Relaxed structures: In0.125Ga0.875As0.25Sb0.75/In0.25Al0.75Sb on InAs(001)

Each layer is strained to the substrate's lattice, and an alloy is one quasirandom cell.

A superlattice of the two layers (Al17As7Ga20In11Sb41), relaxed in r2SCAN:
96
Lattice="8.6069 0 0 0 8.6069 0 0 0 37.2738" pbc="T T T"
In 8.59 4.317 0.674
Ga 4.36 4.287 0.812
Ga 4.349 0.006 0.905
Ga 8.571 8.586 0.854
As 2.133 8.542 2.173
As 6.486 0.016 2.304
Sb 2.215 4.377 2.299
Sb 6.433 4.28 2.393
Ga 2.158 6.603 3.711
Ga 6.46 6.573 3.717
In 2.055 2.018 3.802
Ga 6.542 2.029 3.806
Sb 4.319 6.527 5.249
Sb 8.6 6.497 5.242
Sb 4.397 2.097 5.322
As 8.499 2.089 5.329
Ga 8.577 4.213 6.668
Ga 4.314 4.322 6.731
Ga 8.501 0.064 6.782
Ga 4.417 8.601 6.856
Sb 2.154 0.019 8.211
As 6.462 0.008 8.232
Sb 2.132 4.284 8.237
Sb 6.462 4.305 8.265
Ga 6.442 2.02 9.689
Ga 2.159 6.491 9.735
Ga 6.462 6.595 9.663
Ga 2.169 2.117 9.771
Sb 8.592 2.015 11.226
Sb 8.587 6.601 11.197
Sb 4.324 2.095 11.285
Sb 4.338 6.515 11.257
Ga 4.357 4.307 12.702
In 8.57 4.323 12.726
Ga 4.311 0 12.924
Ga 8.604 8.593 12.916
As 6.469 0.021 14.304
Sb 2.258 4.385 14.256
As 2.144 8.546 14.258
Sb 6.363 4.297 14.365
Ga 2.187 6.562 15.732
Ga 6.423 6.577 15.715
In 2.097 2.074 15.826
Ga 6.495 2.05 15.791
Sb 8.59 6.412 17.192
As 8.481 2.203 17.26
Sb 4.324 6.523 17.318
Sb 4.411 2.099 17.403
Al 8.534 4.204 18.709
In 8.54 0.076 18.814
Al 4.354 4.324 18.838
Al 4.36 8.595 18.962
Sb 2.107 4.275 20.236
Sb 2.192 0.018 20.41
Sb 6.482 4.295 20.447
Sb 6.41 0.006 20.61
In 2.121 6.402 22.042
In 2.153 2.199 22.091
Al 6.446 2.19 22.102
Al 6.472 6.414 22.064
Sb 8.523 2.162 23.747
Sb 4.383 6.433 23.68
Sb 8.513 6.441 23.725
Sb 4.38 2.168 23.753
Al 4.335 4.326 25.269
Al 8.565 4.313 25.29
Al 4.335 8.58 25.255
Al 8.568 8.593 25.276
Sb 2.158 4.388 26.762
Sb 2.153 8.521 26.78
Sb 6.438 4.307 26.867
Sb 6.447 8.602 26.884
In 2.164 2.165 28.432
Al 6.439 2.167 28.421
Al 2.164 6.438 28.429
Al 6.443 6.439 28.427
Sb 8.506 2.241 30.042
Sb 4.317 6.432 30.012
Sb 8.595 6.363 29.959
Sb 4.402 2.17 30.091
Al 4.346 4.32 31.647
Al 4.355 8.587 31.559
In 8.548 8.581 31.635
Al 8.553 4.325 31.659
Sb 2.152 4.309 33.128
Sb 2.268 8.599 33.12
Sb 6.442 4.314 33.312
Sb 6.324 8.595 33.309
In 2.199 2.129 34.858
Al 6.413 2.128 34.871
In 2.222 6.475 34.879
Al 6.401 6.476 34.875
Sb 8.532 2.012 36.438
Sb 8.524 6.591 36.411
Sb 4.385 2.134 36.584
Sb 4.408 6.463 36.611
